Relaxed point defects in Rb2In2Te3Se (Fmm2)

Each is one defect in a periodic cell, named by the atoms that it adds and removes. Nearby atoms may have rearranged, and its site needn't be the most stable one. Unless it was free, the lattice is the bulk crystal's, which may come from another functional.

One Se vacancy (In12Rb12Se5Te18, charge +2), loosely relaxed in r2SCAN+rVV10:
47
Lattice="-12.2207 0 0 0 0 12.4143 0 10.9345 6.2071" pbc="T T T"
Se -6.108 0.018 1.966
Se -12.217 3.536 2.207
Rb -8.971 1.772 3.023
Rb -3.256 1.775 3.017
Rb -9.106 5.468 3.103
Te -6.113 3.629 4.091
Te -12.218 7.267 4.179
In -0.008 2.405 5.064
Te -8.26 0.002 6.237
Te -10.087 3.694 6.219
Te -2.14 3.709 6.217
Te -8.234 7.282 6.22
Te -3.984 7.279 6.22
In -6.107 9.139 6.247
In -6.113 1.854 6.279
In -6.111 5.433 6.251
In -0.002 9.131 6.284
In -12.217 5.583 6.425
Se -6.112 3.667 8.205
Se 0 7.46 8.386
Rb -8.96 9.15 9.229
Rb -3.262 9.15 9.238
Rb -9.07 1.876 9.299
Rb -3.149 1.88 9.296
Rb -9.131 5.449 9.3
Rb -3.092 5.454 9.307
Te -0.006 10.911 9.914
Te -6.112 7.241 10.296
Te -0.002 3.611 10.418
In -12.215 8.523 11.284
Te -2.144 0 12.365
In -6.114 1.783 12.419
Te -8.234 3.648 12.434
Te -3.99 3.647 12.437
Te -10.071 7.203 12.401
Te -2.15 7.225 12.404
In -6.116 9.077 12.443
Te -3.969 10.931 12.444
In -6.111 5.499 12.502
In -12.217 1.798 12.559
In -0.009 5.344 12.618
Se -6.113 7.325 14.414
Rb -3.111 5.474 15.514
Rb -9.087 9.042 15.486
Rb -3.13 9.044 15.493
Te -6.117 10.899 16.469
Te -10.076 10.927 18.572

One Se vacancy (In12Rb12Se5Te18, charge -2), relaxed in r2SCAN+rVV10:
47
Lattice="-12.2207 0 0 0 0 12.4143 0 10.9345 6.2071" pbc="T T T"
Se -6.109 0.03 2.001
Rb -9.332 1.824 3.071
Rb -2.896 1.829 3.077
Te -6.111 3.563 4.005
Te -10.01 3.735 6.125
Te -2.23 3.769 6.126
In -6.121 5.42 6.149
In -0.004 9.04 6.149
In -6.109 1.855 6.247
In 0.001 5.424 6.177
Te -8.227 7.305 6.155
Te -3.996 7.288 6.155
In -6.104 9.16 6.271
In -0.021 1.641 6.74
Se -0.001 7.297 8.095
Se -6.114 3.686 8.156
Rb -9.132 1.878 9.196
Rb -3.099 1.887 9.196
Rb -9.195 5.483 9.214
Rb -3.024 5.487 9.219
Rb -9.305 9.105 9.273
Rb -2.904 9.095 9.272
Te -0.004 3.616 10.174
Te -6.109 7.288 10.203
Te -0.001 10.906 10.387
Te -2.111 0.003 12.299
In 0.001 5.5 12.342
Te -10.013 7.177 12.327
Te -2.191 7.198 12.318
In -6.12 1.761 12.435
In -12.218 1.894 12.398
Te -8.227 3.633 12.362
Te -3.998 3.618 12.366
In -6.105 5.504 12.395
In -6.117 9.063 12.398
Te -8.243 10.93 12.388
Te -3.984 10.919 12.39
In -12.204 9.321 12.951
Se -0.002 3.69 14.308
Se -6.109 7.293 14.357
Rb -9.17 5.432 15.423
Rb -3.056 5.441 15.418
Rb -9.136 9.028 15.401
Rb -3.075 9.04 15.408
Te -0.004 7.255 16.381
Te -6.113 10.901 16.438
Te -10.11 10.93 18.512

One Se vacancy (In12Rb12Se5Te18, charge +1, atomic moments summing to 0.6 μB), relaxed in r2SCAN+rVV10:
47
Lattice="-12.2207 0 0 0 0 12.4143 0 10.9345 6.2071" pbc="T T T"
Se -6.11 0.022 1.986
Se -0.006 3.583 2.182
Rb -3.214 1.78 3.049
Rb -9.012 1.776 3.05
Rb -9.147 5.458 3.108
Rb -3.075 5.461 3.105
Te -6.112 3.629 4.085
Te -12.216 7.297 4.159
In -0.003 2.505 5.007
Te -10.022 3.704 6.245
Te -2.196 3.73 6.234
In -6.115 5.435 6.246
Te -8.229 7.3 6.215
Te -3.992 7.288 6.218
In -6.113 1.857 6.283
In -0.005 9.107 6.31
In -6.105 9.15 6.258
In -12.21 5.556 6.415
Se -6.112 3.677 8.208
Se -12.218 7.411 8.382
Rb -8.993 9.148 9.248
Rb -9.08 1.88 9.29
Rb -3.142 1.883 9.285
Rb -9.154 5.46 9.3
Rb -3.066 5.465 9.306
Rb -3.231 9.151 9.253
Te -0.002 10.933 10.01
Te -6.11 7.237 10.292
Te -0.002 3.581 10.372
In 0.001 8.454 11.202
Te -2.137 -0.001 12.374
In -6.117 1.776 12.428
Te -8.229 3.644 12.432
Te -3.992 3.629 12.428
Te -10.057 7.176 12.402
Te -2.171 7.204 12.413
Te -8.251 10.93 12.443
In -6.104 5.496 12.5
In -6.112 9.069 12.451
Te -3.975 10.929 12.45
In 0.001 1.821 12.565
In -0.014 5.343 12.585
Se -6.108 7.31 14.421
Rb -9.102 9.033 15.472
Rb -3.12 9.039 15.481
Te -6.111 10.9 16.465
Te -10.089 10.926 18.576

One Se vacancy (In12Rb12Se5Te18, charge -1, atomic moments summing to 0.6 μB), relaxed in r2SCAN+rVV10:
47
Lattice="-12.2207 0 0 0 0 12.4143 0 10.9345 6.2071" pbc="T T T"
Se -6.108 0.025 1.994
Rb -2.971 1.816 3.049
Rb -9.252 1.818 3.051
Te -6.115 3.58 4.018
Te -10.075 3.636 6.14
Te -2.149 3.647 6.138
Te -8.241 0 6.187
In -6.109 1.86 6.25
In -12.219 5.431 6.211
In -6.117 5.409 6.174
Te -8.229 7.28 6.163
Te -3.992 7.269 6.168
In -0.003 9.047 6.177
In -6.105 9.144 6.276
In -0.007 1.562 6.44
Se -12.219 7.287 8.12
Se -6.112 3.679 8.17
Rb -9.11 1.879 9.24
Rb -3.109 1.884 9.234
Rb -9.204 5.492 9.247
Rb -3.017 5.486 9.245
Rb -2.991 9.103 9.249
Rb -9.231 9.105 9.255
Te -0.007 3.646 10.23
Te -6.114 7.273 10.223
Te 0.001 10.897 10.155
Te -10.113 0 12.302
Te -2.106 0.007 12.303
Te -10.071 7.286 12.343
In -6.114 1.775 12.439
In -12.217 1.897 12.439
Te -8.228 3.647 12.373
Te -3.993 3.639 12.376
In -6.106 5.512 12.425
In -0.002 5.507 12.397
Te -2.152 7.29 12.351
In -6.118 9.063 12.406
Te -3.986 10.923 12.393
In -0.002 9.379 12.701
Se -0.003 3.704 14.349
Se -6.109 7.303 14.374
Rb -3.043 5.435 15.446
Rb -9.119 9.038 15.443
Rb -3.097 9.039 15.44
Rb -9.178 5.431 15.451
Te -0.002 7.249 16.415
Te -6.117 10.897 16.466

One Te vacancy (In12Rb12Se6Te17, charge +2), relaxed in r2SCAN+rVV10:
47
Lattice="-12.2207 0 0 0 0 12.4143 0 10.9345 6.2071" pbc="T T T"
Se -6.173 0.038 1.966
Rb -9.188 1.84 2.983
Rb -3.088 1.796 3.167
Te -6.068 3.622 4.029
Te -8.22 0.005 6.159
Te -3.973 -0.001 6.192
In -12.16 1.754 6.165
In -6.094 1.855 6.238
Te -9.987 3.586 6.167
Te -2.039 3.647 6.151
In -12.083 5.408 6.231
In -6.048 5.379 6.207
Te -8.125 7.283 6.178
Te -3.888 7.355 6.18
In -0.943 8.531 6.246
In -6.057 9.18 6.25
Se -12.171 0.026 8.153
Se -6.032 3.667 8.176
Se -12.194 7.213 8.214
Rb -3.053 1.817 9.153
Rb -2.991 5.458 9.244
Rb -9.14 9.095 9.209
Rb -9.106 1.826 9.254
Rb -9.061 5.435 9.253
Rb -3.107 9.136 9.38
Te -12.149 3.622 10.228
Te -6.052 7.248 10.248
Te -12.193 10.901 10.176
In -6.065 1.753 12.399
Te -3.892 3.572 12.369
Te -8.127 3.658 12.382
In -12.091 5.52 12.383
Te -9.994 7.338 12.376
Te -2.043 7.287 12.36
In -6.099 9.085 12.404
In -12.161 9.177 12.414
In -0.964 2.412 12.464
In -6.048 5.558 12.468
Se -0.026 3.786 14.417
Se -6.046 7.334 14.388
Rb -3.036 5.47 15.449
Rb -3.032 9.111 15.359
Rb -9.046 5.496 15.46
Rb -9.164 9.115 15.477
Te -12.175 7.245 16.447
Te -6.131 10.891 16.445
Te -2.293 10.932 18.608

One Te vacancy (In12Rb12Se6Te17, charge -2), relaxed in r2SCAN+rVV10:
47
Lattice="-12.2207 0 0 0 0 12.4143 0 10.9345 6.2071" pbc="T T T"
Se -6.226 0.023 1.933
Rb -2.952 1.838 2.935
Rb -9.239 1.855 3.052
Te -6.116 3.581 4.009
Te -8.314 7.286 6.142
In -11.633 9.28 6.126
In -0.003 1.816 6.185
In -6.107 1.86 6.243
Te -2.144 3.63 6.176
Te -10.12 3.67 6.174
In -6.185 5.41 6.193
In -0.044 5.611 6.228
Te -4.049 7.257 6.163
In -6.153 9.125 6.226
Se -12.203 0.032 8.138
Se -6.144 3.651 8.177
Se -0.014 7.292 8.193
Rb -2.969 9.101 9.131
Rb -9.24 9.126 9.162
Rb -9.245 1.833 9.273
Rb -2.988 1.781 9.346
Rb -9.336 5.5 9.256
Rb -2.94 5.473 9.259
Te -6.128 7.262 10.191
Te -12.213 10.915 10.23
Te -0.009 3.566 10.325
In -6.162 1.792 12.39
Te -8.307 3.645 12.377
Te -4.043 3.645 12.365
In -6.167 5.511 12.423
Te -10.119 7.283 12.361
Te -2.137 7.315 12.361
In -6.105 9.061 12.374
In -0.002 9.138 12.428
Te -8.233 10.924 12.369
Te -3.987 10.93 12.372
In -0.038 5.339 12.469
In -11.671 1.649 12.711
Se -6.143 7.332 14.359
Se -0.058 3.831 14.55
Rb -9.255 5.455 15.449
Rb -3.079 5.461 15.446
Rb -9.295 9.103 15.481
Rb -2.979 9.141 15.542
Te -0.055 7.192 16.374
Te -6.197 10.895 16.436
Te -1.97 10.915 18.578

One Te vacancy (In12Rb12Se6Te17, charge +1, atomic moments summing to 0.6 μB), relaxed in r2SCAN+rVV10:
47
Lattice="-12.2207 0 0 0 0 12.4143 0 10.9345 6.2071" pbc="T T T"
Se -6.154 0.031 1.953
Rb -9.205 1.826 2.952
Rb -3.072 1.799 3.131
Te -6.083 3.584 4.009
Te -9.977 3.555 6.148
Te -8.232 0.005 6.156
Te -3.977 0 6.193
In -12.162 1.747 6.164
In -6.104 1.85 6.234
Te -2.039 3.63 6.152
In -12.065 5.388 6.227
In -6.066 5.367 6.201
Te -8.15 7.301 6.167
Te -3.899 7.284 6.191
In -6.037 9.163 6.239
In -0.999 8.452 6.3
Se -12.173 0.032 8.162
Se -6.061 3.631 8.182
Se -12.174 7.1 8.258
Rb -3.041 1.826 9.183
Rb -9.035 5.439 9.233
Rb -3.016 5.465 9.244
Rb -9.158 9.088 9.195
Rb -9.133 1.819 9.269
Rb -3.111 9.137 9.358
Te -12.135 3.724 10.183
Te -6.07 7.278 10.245
Te -12.201 10.889 10.178
Te -2.207 0.002 12.401
In -6.038 1.78 12.401
In -1.003 2.481 12.418
Te -8.152 3.641 12.375
Te -3.896 3.655 12.385
In -12.077 5.542 12.385
Te -2.046 7.31 12.377
Te -9.978 7.361 12.373
In -6.109 9.09 12.411
In -12.155 9.179 12.425
In -6.066 5.572 12.489
Se -12.199 3.812 14.399
Se -6.072 7.38 14.415
Rb -3.014 9.112 15.402
Rb -9.054 5.485 15.455
Rb -3.02 5.472 15.457
Rb -9.166 9.121 15.486
Te -6.112 10.906 16.446
Te -12.147 7.219 16.457

One Te vacancy (In12Rb12Se6Te17, charge -1, atomic moments summing to 0.6 μB), relaxed in r2SCAN+rVV10:
47
Lattice="-12.2207 0 0 0 0 12.4143 0 10.9345 6.2071" pbc="T T T"
Se -6.226 0.024 1.942
Rb -9.239 1.834 3.007
Rb -3.011 1.827 3.009
Te -6.124 3.608 4.007
Te -8.262 7.291 6.149
In -12.208 1.815 6.183
In -6.106 1.863 6.225
Te -10.107 3.684 6.163
Te -2.103 3.67 6.183
In -6.138 5.415 6.19
In -0.003 5.619 6.244
Te -4.015 7.267 6.172
In -6.115 9.14 6.23
In -11.896 9.345 6.226
Se -12.197 0.036 8.14
Se -6.125 3.66 8.162
Se 0.001 7.352 8.201
Rb -9.178 1.844 9.233
Rb -9.202 9.117 9.187
Rb -3.028 9.096 9.206
Rb -3.038 1.805 9.284
Rb -9.273 5.482 9.253
Rb -2.959 5.466 9.269
Te -6.114 7.247 10.214
Te -12.212 10.904 10.234
Te -12.215 3.528 10.294
Te -2.172 0.005 12.376
In -6.135 1.786 12.395
Te -8.272 3.64 12.36
Te -4.022 3.643 12.382
In -0.002 5.327 12.444
In -6.136 5.508 12.445
Te -10.107 7.263 12.373
Te -2.102 7.274 12.384
In -12.206 9.132 12.439
In -6.108 9.06 12.382
Te -8.231 10.93 12.358
Te -3.987 10.928 12.376
In -11.905 1.597 12.573
Se -0.034 3.672 14.44
Se -6.125 7.331 14.368
Rb -9.245 5.459 15.454
Rb -3.012 5.455 15.459
Rb -9.23 9.101 15.469
Rb -3.034 9.127 15.493
Te -6.188 10.9 16.436
Te -0.029 7.319 16.458

One In vacancy (In11Rb12Se6Te18, charge -3), relaxed in r2SCAN+rVV10:
47
Lattice="-12.2207 0 0 0 0 12.4143 0 10.9345 6.2071" pbc="T T T"
Se -6.112 0.054 1.954
Se -0.001 3.942 2.264
Rb -9.432 1.881 2.855
Rb -2.775 1.881 2.853
Te -6.114 3.533 3.974
Te -8.242 0.027 6.171
Te -3.979 0.017 6.172
In -0.004 1.758 6.188
In -6.106 1.87 6.24
Te -10.113 3.626 6.18
Te -2.109 3.634 6.179
In -6.116 5.376 6.169
Te -8.207 7.257 6.166
Te -4.02 7.254 6.163
In -6.114 9.174 6.222
In -0.003 9.303 6.213
Te -9.897 10.764 6.154
Te -2.32 10.777 6.155
In -12.219 5.582 6.295
Se -6.106 3.634 8.183
Se -0.002 7.421 8.169
Rb -9.219 5.492 9.224
Rb -3.001 5.493 9.225
Rb -9.161 9.111 9.239
Rb -3.062 9.117 9.24
Rb -9.361 1.78 9.386
Rb -2.856 1.783 9.38
Te 0 3.78 10.1
Te -6.117 0.009 10.208
Te -6.113 7.286 10.226
Te -0.003 10.838 10.257
In -6.11 1.8 12.397
Te -8.224 3.69 12.364
Te -3.995 3.689 12.361
In -6.109 5.537 12.447
Te -10.104 7.232 12.382
Te -2.119 7.241 12.384
In -6.115 9.102 12.397
In -0.005 5.163 12.459
In -12.219 9.054 12.451
Se -12.218 10.913 14.343
Se -6.111 7.352 14.372
Rb -9.181 9.09 15.448
Rb -9.231 5.464 15.484
Rb -2.991 5.471 15.485
Rb -3.039 9.086 15.451
Te -0.01 7.347 16.524

One In vacancy (In11Rb12Se6Te18, charge -2, atomic moments summing to 0.6 μB), relaxed in r2SCAN+rVV10:
47
Lattice="-12.2207 0 0 0 0 12.4143 0 10.9345 6.2071" pbc="T T T"
Se -6.112 0.1 1.954
Se 0 3.944 2.29
Rb -9.415 1.878 2.864
Rb -2.8 1.875 2.856
Te -6.108 3.59 3.981
Te -3.987 0.044 6.16
Te -8.233 0.053 6.163
In -0.006 1.742 6.19
In -6.106 1.906 6.234
Te -10.1 3.599 6.183
Te -2.125 3.604 6.174
In -6.115 5.437 6.161
Te -8.221 7.358 6.166
Te -4.008 7.356 6.166
In -12.218 9.131 6.205
In -6.114 9.232 6.231
Te -9.957 10.71 6.155
Te -2.241 10.739 6.157
In 0 5.503 6.256
Se -6.11 3.695 8.163
Se -0.001 7.308 8.174
Rb -9.226 5.481 9.216
Rb -2.996 5.487 9.217
Rb -9.157 9.107 9.306
Rb -3.063 9.114 9.293
Rb -9.317 1.781 9.363
Rb -2.906 1.785 9.356
Te -6.112 0.036 10.212
Te -0.003 3.672 10.222
Te -6.114 7.283 10.225
Te -0.009 10.842 10.249
In -6.113 1.842 12.393
Te -8.237 3.704 12.361
Te -3.989 3.704 12.359
In -6.112 5.548 12.45
Te -10.11 7.226 12.372
Te -2.115 7.237 12.375
In -12.219 9.06 12.445
In -6.113 9.114 12.389
In -0.007 5.202 12.509
Se -0.002 10.906 14.349
Se -6.111 7.365 14.368
Rb -9.18 9.087 15.389
Rb -3.038 9.083 15.378
Rb -9.196 5.468 15.492
Rb -3.024 5.473 15.493
Te -0.004 7.273 16.49

One interstitial Se atom (In12Rb12Se7Te18, charge -2), loosely relaxed in r2SCAN+rVV10:
49
Lattice="-12.2207 0 0 0 0 12.4143 0 10.9345 6.2071" pbc="T T T"
In -0.043 1.581 0.966
Se -6.118 0.052 1.91
Se -0.007 4.164 2.466
Rb -9.143 1.834 2.919
Rb -3.103 1.804 2.947
Te -0.021 0.03 3.907
Te -6.123 3.615 3.964
Te -2.212 3.651 5.927
Te -10.043 3.647 6.009
Te -8.259 0.032 6.117
Te -8.263 7.312 6.136
Te -4.037 7.292 6.094
In -0.021 9.182 6.075
In -6.127 1.88 6.179
In -0.014 1.866 6.151
In -6.166 5.427 6.17
In -6.139 9.17 6.195
In -0.015 5.508 6.352
Se -0.034 0.023 8.046
Se -6.165 3.638 8.141
Se -0.034 7.465 8.126
Se -0.586 3.739 8.69
Rb -3.053 9.112 9.148
Rb -9.217 1.829 9.184
Rb -3.112 1.773 9.188
Rb -9.393 5.468 9.188
Rb -3.235 5.526 9.171
Rb -9.219 9.116 9.188
Te -6.195 7.295 10.173
Te -11.793 3.4 11.029
In -6.071 1.8 12.335
Te -8.152 3.7 12.345
Te -3.919 3.653 12.303
Te -2.15 7.309 12.276
Te -10.06 7.357 12.345
In -6.154 9.091 12.349
In -0.001 9.186 12.311
Te -4.018 10.932 12.299
In -6.039 5.543 12.406
In 0.001 5.559 12.745
Se -6.102 7.373 14.342
Rb -9.084 5.546 15.421
Rb -3.143 5.546 15.397
Rb -9.274 9.128 15.409
Rb -2.985 9.125 15.392
Te -6.149 10.899 16.377
Te -0.027 7.228 16.454
Te -9.92 10.791 18.522
Te -2.321 10.864 18.486

One interstitial Se atom (In12Rb12Se7Te18, charge -1, atomic moments summing to 0.6 μB), loosely relaxed in r2SCAN+rVV10:
49
Lattice="-12.2207 0 0 0 0 12.4143 0 10.9345 6.2071" pbc="T T T"
Se -6.111 0.045 1.924
Se -0.01 3.945 2.349
Rb -9.112 1.824 2.966
Rb -3.146 1.803 2.979
Te -0.028 0.064 3.903
Te -6.108 3.638 3.975
Te -2.197 3.664 5.935
Te -10.057 3.658 6.028
Te -8.26 0.026 6.131
Te -4.022 0.004 6.11
Te -8.266 7.311 6.139
Te -4.028 7.31 6.107
In -0.022 9.119 6.101
In -6.134 1.885 6.181
In -0.015 1.859 6.173
In -6.152 5.445 6.159
In -6.146 9.167 6.21
In -0.009 5.491 6.304
Se -0.036 0.008 8.045
Se -6.162 3.672 8.126
Se -0.04 7.402 8.111
Se -0.638 3.686 8.699
Rb -9.186 1.837 9.17
Rb -3.187 1.772 9.193
Rb -9.319 5.483 9.183
Rb -3.247 5.524 9.174
Rb -9.219 9.118 9.196
Rb -3.058 9.106 9.176
Te -6.185 7.294 10.193
Te -11.719 3.487 10.979
Te -3.926 3.652 12.315
Te -2.146 7.319 12.284
Te -10.062 7.37 12.35
In 0 9.199 12.297
In -6.07 1.793 12.355
Te -8.152 3.685 12.35
In -6.047 5.54 12.416
In -6.151 9.093 12.362
In -12.219 5.586 12.749
In -0.048 1.639 13.207
Se -6.099 7.363 14.345
Rb -9.092 5.538 15.413
Rb -3.141 5.534 15.398
Rb -3.001 9.134 15.396
Rb -9.273 9.151 15.437
Te -0.015 7.223 16.421
Te -6.159 10.895 16.399
Te -2.242 10.904 18.502
Te -10.019 10.861 18.56

One interstitial Te atom (In12Rb12Se6Te19, charge -2), relaxed in r2SCAN+rVV10:
49
Lattice="-12.2207 0 0 0 0 12.4143 0 10.9345 6.2071" pbc="T T T"
Se -0.01 3.528 2.11
Rb -9.288 1.753 3.023
Rb -2.959 1.806 3.133
Rb -9.093 5.433 3.102
Te -6.099 3.578 3.983
In -12.175 5.388 5.673
In -12.217 9.174 5.708
Te -10.031 3.579 6.111
In -6.094 5.42 6.137
Te -8.172 7.315 6.143
Te -8.336 0.066 6.214
In -6.146 1.857 6.248
Te -2.171 3.733 6.202
Te -3.943 7.28 6.189
In -6.069 9.168 6.188
Te -2.148 10.9 6.209
In -0.04 1.807 6.298
Se -11.582 7.282 7.422
Se -6.217 3.708 8.156
Se -6.255 10.906 8.177
Se -0.033 0.374 8.486
Rb -9.274 5.464 9.221
Rb -3.079 1.838 9.266
Rb -9.211 1.887 9.284
Rb -3.42 5.307 9.34
Rb -3.476 9.268 9.274
Rb -9.305 9.082 9.352
Te -0.7 7.348 9.681
Te -6.244 7.254 10.348
Te -0.089 3.655 10.376
Te -0.105 10.806 10.517
Te -10.068 0.006 12.344
In -6.278 1.77 12.428
Te -4.051 3.536 12.449
Te -8.335 3.727 12.406
Te -2.199 7.323 12.406
In -0.003 1.853 12.485
In -6.12 5.481 12.549
Te -9.888 7.113 12.486
In -6.216 9.093 12.53
Te -4.02 10.917 12.461
In -12.201 5.451 12.582
In -12.095 9.129 12.939
Se -6.077 7.284 14.482
Rb -3.083 5.433 15.411
Rb -9.097 9.12 15.429
Rb -3.106 9.136 15.454
Te -12.217 7.332 15.951
Te -6.114 10.926 16.394

One interstitial Rb atom (In12Rb13Se6Te18, charge +1), loosely relaxed in r2SCAN+rVV10:
49
Lattice="-12.2207 0 0 0 0 12.4143 0 10.9345 6.2071" pbc="T T T"
Se -6.136 0.066 1.939
Se -0.027 3.602 2.121
Rb -9.207 1.783 3.031
Rb -2.971 1.864 3.133
Rb -3.161 5.455 3.195
Te -6.091 3.559 4.041
In -12.082 5.394 5.823
In -12.091 9.157 5.787
Te -10.038 3.488 6.082
Te -7.969 7.29 6.11
In -5.932 5.403 6.182
In -5.932 9.176 6.218
Te -4.006 0.003 6.325
In -0.018 1.745 6.286
In -6.149 1.831 6.252
Te -2.065 3.707 6.3
Te -2.053 10.856 6.295
Te -3.77 7.29 6.374
Se -11.188 7.291 7.334
Se -6.143 3.638 8.156
Se -0.03 0.09 8.345
Rb -9.194 1.855 9.248
Rb -9.029 5.387 9.182
Rb -9.005 9.194 9.178
Rb -3.009 1.776 9.354
Rb -3.509 5.235 9.377
Rb -3.531 9.351 9.387
Rb -0.734 7.29 9.722
Te -6.082 0.02 10.244
Te -0.086 3.749 10.368
Te -6.206 7.269 10.395
Te -0.079 10.788 10.382
Te -10.05 0.138 12.288
In -6.154 1.82 12.404
Te -8.271 3.676 12.401
Te -10.235 7.284 12.362
Te -8.267 10.911 12.399
In -0.015 1.889 12.506
Te -4.015 3.644 12.517
In -6.142 5.51 12.598
In -6.138 9.079 12.564
In -0.125 5.417 12.69
Te -2.305 7.292 12.661
In -0.117 9.16 12.731
Se -6.145 7.321 14.52
Rb -9.076 5.466 15.474
Rb -9.107 9.094 15.47
Rb -3.136 9.112 15.604
Te -0.027 7.244 16.111

One interstitial Rb atom (In12Rb13Se6Te18, charge +2, atomic moments summing to 0.6 μB), relaxed in r2SCAN+rVV10:
49
Lattice="-12.2207 0 0 0 0 12.4143 0 10.9345 6.2071" pbc="T T T"
Se -6.159 0.109 1.996
Se -0.03 3.628 2.112
Rb -9.233 1.799 3.026
Rb -2.968 1.882 3.17
Rb -3.171 5.472 3.181
Te -6.127 3.566 4.061
In -11.999 9.195 5.733
In -11.997 5.366 5.768
Te -8.096 7.296 6.037
Te -9.993 3.468 6.081
In -6.037 5.319 6.24
In -6.152 1.804 6.257
In -0.009 1.753 6.291
Te -2.019 3.777 6.327
In -6.024 9.26 6.287
Te -1.997 10.797 6.328
Te -3.982 7.284 6.366
Se -10.908 7.291 7.265
Se -6.168 3.592 8.197
Se -0.027 0.079 8.331
Rb -9.211 1.838 9.233
Rb -9 5.333 9.276
Rb -8.978 9.241 9.271
Rb -2.995 1.749 9.383
Rb -3.523 5.225 9.412
Rb -3.539 9.349 9.419
Rb -0.666 7.288 9.562
Te -6.118 0.005 10.27
Te -0.086 3.729 10.359
Te -6.207 7.266 10.419
Te -0.082 10.814 10.365
Te -9.998 0.162 12.284
Te -10.234 7.289 12.322
In -6.159 1.836 12.416
Te -8.279 3.662 12.411
Te -8.277 10.915 12.412
In -12.217 1.892 12.518
Te -4.017 3.635 12.544
In -6.151 5.5 12.616
Te -2.274 7.304 12.582
In -6.149 9.076 12.588
Te -4.009 10.933 12.558
In -0.118 5.421 12.651
In -0.104 9.173 12.688
Se -6.158 7.312 14.541
Rb -9.105 5.445 15.402
Rb -9.131 9.118 15.396
Rb -3.146 9.095 15.599
Te -0.043 7.249 16.119

One interstitial In atom (In13Rb12Se6Te18, charge +3), loosely relaxed in r2SCAN+rVV10:
49
Lattice="-12.2207 0 0 0 0 12.4143 0 10.9345 6.2071" pbc="T T T"
Se -6.068 0.013 2.029
Rb -9.222 1.829 3.027
Rb -2.915 1.84 3.026
Rb -2.913 5.461 3.103
Te -6.078 3.63 3.913
In -6.031 1.669 5.9
In -6.128 5.551 5.99
Te -10.111 3.631 6.135
Te -8.234 7.355 6.15
In -0.003 1.763 6.152
Te -2.131 3.632 6.18
In -12.217 5.515 6.19
Te -3.973 7.286 6.21
In -12.184 9.118 6.161
In -6.078 9.168 6.233
Se -6.477 3.597 7.858
Se -12.198 0.02 8.134
Se -12.189 7.357 8.107
Rb -9.447 5.583 9.145
Rb -9.313 1.738 9.163
Rb -2.86 1.744 9.211
Rb -2.667 5.616 9.187
Rb -9.153 9.104 9.224
Rb -3.019 9.115 9.237
Te -6.071 0.021 10.216
In -6.021 4.331 10.242
Te -12.195 10.861 10.223
Te -12.185 3.599 10.295
Te -6.089 7.171 10.39
Te -8.098 3.71 12.231
Te -4.033 3.722 12.23
Te -8.191 10.842 12.327
Te -10.045 0.033 12.382
Te -2.106 0.029 12.396
In -12.191 5.428 12.443
Te -10.047 7.265 12.389
Te -2.105 7.282 12.409
In -12.18 9.13 12.438
Te -3.876 10.87 12.372
In -6.071 1.656 12.484
In -12.185 1.854 12.492
In -6.031 9.124 12.693
In -6.108 5.694 12.972
Se -12.196 3.675 14.406
Se -6.065 7.502 14.761
Rb -9.268 5.45 15.495
Rb -9.249 9.15 15.476
Rb -2.905 9.139 15.52
Te -12.197 7.288 16.431

One interstitial In atom (In13Rb12Se6Te18, charge +1), loosely relaxed in r2SCAN+rVV10:
49
Lattice="-12.2207 0 0 0 0 12.4143 0 10.9345 6.2071" pbc="T T T"
Te -2.085 0.026 0.047
Rb -9.223 1.833 3.026
Rb -2.91 1.807 3.171
Rb -2.923 5.51 3.179
Te -6.062 3.62 3.743
In -6.194 5.574 5.781
In -6.191 1.767 5.867
In -0.077 1.776 6.145
Te -10.215 3.643 6.089
Te -8.266 7.441 6.052
Te -4.02 0.03 6.222
In -0.057 5.539 6.186
Te -4.023 7.292 6.204
In -12.176 9.115 6.191
In -6.091 9.226 6.207
Te -2.201 3.672 6.256
Se -6.805 3.711 7.511
Se -12.209 0.044 8.144
Se -12.2 7.343 8.133
Se -6.069 10.859 8.307
Rb -9.272 1.786 9.159
Rb -9.305 5.562 9.158
Rb -9.1 9.074 9.212
Rb -2.784 1.765 9.309
Rb -2.743 5.59 9.304
Rb -3.097 9.111 9.292
In -5.755 3.72 10.03
Te -12.206 10.85 10.221
Te -6.023 0.223 10.311
Te -12.139 3.637 10.333
Te -6.027 7.059 10.37
Te -8.045 3.667 12.336
Te -8.273 10.834 12.286
Te -10.051 0.036 12.376
Te -10.053 7.294 12.376
In -6.101 9.039 12.444
In -12.175 1.88 12.533
In -12.179 5.449 12.495
Te -2.093 7.301 12.467
In -12.18 9.147 12.457
In -5.938 1.772 12.714
Te -3.806 3.663 12.695
In -5.938 5.562 12.805
Se -12.15 3.69 14.456
Se -6.072 7.462 14.574
Rb -9.203 5.481 15.437
Rb -9.142 9.191 15.428
Rb -3.046 9.153 15.499
Te -12.2 7.333 16.426

One interstitial In atom (In13Rb12Se6Te18, charge +2, atomic moments summing to 0.7 μB), relaxed in r2SCAN+rVV10:
49
Lattice="-12.2207 0 0 0 0 12.4143 0 10.9345 6.2071" pbc="T T T"
Rb -9.238 1.834 3.023
Rb -2.916 1.833 3.049
Te -6.077 3.642 3.796
In -6.095 1.672 5.802
In -6.125 5.509 5.928
Te -10.116 3.64 6.133
Te -8.228 7.336 6.146
In -0.008 1.773 6.15
Te -2.122 3.657 6.188
In -12.211 5.528 6.19
Te -3.979 7.277 6.191
In -12.188 9.113 6.179
In -6.082 9.164 6.228
Se -6.395 3.534 7.704
Se -12.205 0.04 8.141
Se -12.182 7.349 8.125
Se -6.078 10.907 8.252
Rb -9.247 1.773 9.169
Rb -2.929 1.787 9.208
Rb -9.379 5.561 9.167
Rb -2.712 5.602 9.211
Rb -9.121 9.088 9.218
Rb -3.054 9.107 9.243
In -5.975 4.225 10.21
Te -12.193 10.859 10.223
Te -6.076 0.071 10.263
Te -12.181 3.606 10.292
Te -6.072 7.161 10.446
Te -8.116 3.706 12.33
Te -8.259 10.859 12.322
Te -10.054 0.026 12.384
Te -2.105 0.024 12.407
Te -3.97 3.692 12.427
In -12.189 5.431 12.449
Te -10.056 7.276 12.386
Te -2.097 7.286 12.422
Te -3.92 10.903 12.37
In -12.189 1.858 12.49
In -12.183 9.141 12.45
In -6.061 1.702 12.557
In -6.079 9.114 12.608
In -6.058 5.656 12.978
Se -12.186 3.672 14.41
Se -6.072 7.531 14.727
Rb -9.257 5.466 15.49
Rb -2.908 5.478 15.519
Rb -9.224 9.164 15.475
Rb -2.957 9.155 15.492
Te -12.194 7.309 16.429
